Relaxed structures: P-6m2 MoC(11-20) on P63mc GaN(11-20)

2 cells of MoC(11-20) on 1 of GaN(11-20), with [1-100] along [0001]; the film is strained by +2.9% and −2.3% in the plane and −0.2% along its normal. The learned potential PET-MAD placed the film on the substrate, for up to three pairs of terminations. DFT then relaxed up to 6 Å on each side of the interface, with the rest of the substrate held and the rest of the film rigid, and the same atoms of each slab alone.

The interface (16 C, 24 Ga, 16 Mo and 24 N atoms), relaxed in r2SCAN+rVV10:
80
Lattice="5.1828 0 0 0 5.512 0 0 0 43.2" pbc="T T F"
N 3.25 0.934 7.005
N 0.658 4.575 7.005
Ga 5.057 0.725 7.233
Ga 2.465 4.783 7.231
N 0.642 1.835 8.592
Ga 2.592 1.857 8.553
N 3.233 3.675 8.591
Ga 5.181 3.653 8.553
N 3.223 0.927 10.181
Ga 5.177 0.911 10.209
N 0.632 4.583 10.181
Ga 2.586 4.6 10.209
N 0.639 1.837 11.776
Ga 2.591 1.837 11.776
Ga 0 3.675 11.776
N 3.23 3.675 11.776
Ga 0 0.919 13.367
N 3.23 0.919 13.367
N 0.639 4.593 13.367
Ga 2.591 4.593 13.367
N 0.639 1.837 14.958
Ga 2.591 1.837 14.958
Ga 0 3.675 14.958
N 3.23 3.675 14.958
Ga 0 0.919 16.549
N 3.23 0.919 16.549
N 0.639 4.593 16.549
Ga 2.591 4.593 16.549
N 0.639 1.837 18.14
Ga 2.591 1.837 18.14
Ga 0 3.675 18.14
N 3.23 3.675 18.14
Ga 0.007 0.919 19.737
N 3.237 0.925 19.732
N 0.653 4.6 19.703
Ga 2.599 4.602 19.726
N 0.643 1.842 21.334
Ga 2.588 1.851 21.314
Ga 0.036 3.668 21.288
N 3.275 3.673 21.311
N 0.74 4.649 22.756
Ga 5.153 0.936 22.936
N 3.215 0.971 22.906
Ga 2.715 4.643 22.869
Ga 0.776 3.998 24.54
Ga 2.426 1.669 24.565
N 0.491 1.458 24.703
N 2.754 3.725 24.679
C 3.088 4.012 26.124
Mo 4.711 2.645 26.249
Mo 4.728 5.458 26.223
C 3.127 1.263 26.315
C 0.435 1.28 27.63
Mo 2.136 2.655 27.623
C 0.393 4.045 27.615
Mo 2.126 5.405 27.6
C 2.992 4.037 29.048
C 2.996 1.276 29.055
Mo 4.711 2.66 29.072
Mo 4.713 5.415 29.061
C 0.404 1.28 30.512
Mo 2.121 2.659 30.498
C 0.392 4.039 30.507
Mo 2.12 5.412 30.496
C 2.986 1.278 31.95
C 2.986 4.034 31.95
Mo 4.706 2.659 31.953
Mo 4.706 5.415 31.953
C 0.388 1.276 33.389
Mo 2.118 2.658 33.398
C 0.388 4.032 33.389
Mo 2.118 5.414 33.398
C 3.021 1.274 34.853
Mo 4.728 2.658 34.856
C 3.021 4.03 34.853
Mo 4.728 5.414 34.856
C 0.564 1.273 36.084
C 0.564 4.029 36.084
Mo 2.029 2.659 36.191
Mo 2.029 5.415 36.191

The strained slab of P-6m2 MoC(11-20) alone (16 C and 16 Mo atoms), relaxed in r2SCAN+rVV10:
32
Lattice="5.1828 0 0 0 5.512 0 0 0 23.04" pbc="T T F"
C 3.229 1.287 6.644
Mo 4.717 2.665 6.559
C 3.229 4.043 6.644
Mo 4.717 5.421 6.559
C 0.518 1.287 7.9
Mo 2.228 2.665 7.911
C 0.518 4.043 7.9
Mo 2.228 5.421 7.911
C 3.086 1.287 9.363
Mo 4.808 2.665 9.351
C 3.086 4.043 9.363
Mo 4.808 5.421 9.351
C 0.49 1.287 10.808
Mo 2.204 2.665 10.801
C 0.49 4.043 10.808
Mo 2.204 5.421 10.801
C 3.077 1.285 12.248
C 3.077 4.041 12.248
Mo 4.797 2.667 12.252
Mo 4.797 5.423 12.252
C 0.48 1.284 13.688
Mo 2.209 2.666 13.696
C 0.48 4.04 13.688
Mo 2.209 5.422 13.696
C 3.113 1.282 15.152
Mo 4.819 2.666 15.155
C 3.113 4.038 15.152
Mo 4.819 5.421 15.155
C 0.656 1.281 16.383
C 0.656 4.037 16.383
Mo 2.12 2.666 16.489
Mo 2.12 5.422 16.489
